Relaxed structures: InAs/InAs0.125P0.5625Sb0.3125 on GaSb(001)

Each layer is strained to the substrate's lattice, and an alloy is one quasirandom cell.

A superlattice of the two layers (As28In48P14Sb6), relaxed in r2SCAN:
96
Lattice="8.6394 0 0 0 8.6394 0 0 0 36.4935" pbc="T T T"
In 4.327 4.32 0.698
In 8.63 4.349 0.703
In 4.345 8.636 0.758
In 8.61 8.619 0.763
As 2.159 -0.001 2.247
As 2.16 4.323 2.219
As 6.477 4.322 2.239
As 6.476 8.638 2.3
In 2.156 2.167 3.758
In 6.48 2.176 3.782
In 2.163 6.475 3.764
In 6.475 6.465 3.788
As 0.004 2.166 5.297
As 4.313 2.167 5.293
As 0.005 6.475 5.295
As 4.313 6.476 5.302
In 0.001 0.001 6.817
In 4.318 0.004 6.818
In 0.002 4.321 6.824
In 4.317 4.319 6.824
As 2.159 0.001 8.345
As 6.479 0.001 8.345
As 2.159 4.32 8.344
As 6.479 4.321 8.345
In 2.16 2.165 9.866
In 6.478 2.163 9.872
In 2.159 6.477 9.866
In 6.479 6.479 9.873
As 0.004 2.17 11.389
As 4.314 2.168 11.396
As 0.004 6.473 11.395
As 4.314 6.472 11.394
In 0.015 0.005 12.899
In 0.003 4.318 12.933
In 4.317 4.321 12.936
In 4.302 8.639 12.904
As 2.156 0.003 14.45
As 6.48 0.002 14.387
As 2.158 4.318 14.476
As 6.481 4.317 14.459
In 6.478 2.123 15.944
In 6.491 6.515 15.936
In 2.162 2.15 16
In 2.148 6.491 15.99
As 4.347 2.123 17.499
As 8.612 2.116 17.494
As 4.346 6.525 17.473
As 8.612 6.516 17.503
In 4.412 4.336 18.932
In 8.534 4.312 18.947
In 8.62 0.002 19.095
In 4.343 8.632 19.084
Sb 2.159 4.316 20.541
P 2.165 8.632 20.49
As 6.469 4.323 20.572
P 6.477 8.636 20.561
In 6.448 2.109 22.05
In 2.19 1.995 22.068
In 6.481 6.53 22.061
In 2.162 6.633 22.074
P 4.309 2.103 23.507
P 0.015 6.539 23.494
P 4.31 6.529 23.486
As 0.01 2.113 23.563
In 4.216 4.323 24.842
In 0.131 4.403 24.929
In 4.319 8.626 24.988
In 0.001 8.565 25.072
P 2.207 4.366 26.446
P 6.446 8.577 26.438
Sb 6.46 4.348 26.488
P 2.193 8.607 26.46
In 2.175 2.165 27.828
In 6.484 1.97 27.941
In 2.287 6.495 27.973
In 6.341 6.639 28.092
Sb 0.032 2.077 29.621
Sb 4.303 2.115 29.62
Sb 0.017 6.542 29.626
P 4.293 6.571 29.614
In 4.401 4.484 31.084
In 8.514 4.309 31.241
In 4.284 8.523 31.315
In 0.039 8.623 31.469
Sb 2.188 4.344 32.772
As 6.41 4.354 32.793
P 6.441 8.603 32.787
P 2.204 8.592 32.866
In 6.396 2.106 34.234
In 2.244 2.042 34.334
In 6.47 6.53 34.324
In 2.162 6.573 34.429
As 8.615 2.136 35.717
P 4.348 2.129 35.799
P 4.343 6.505 35.805
P 8.609 6.511 35.787
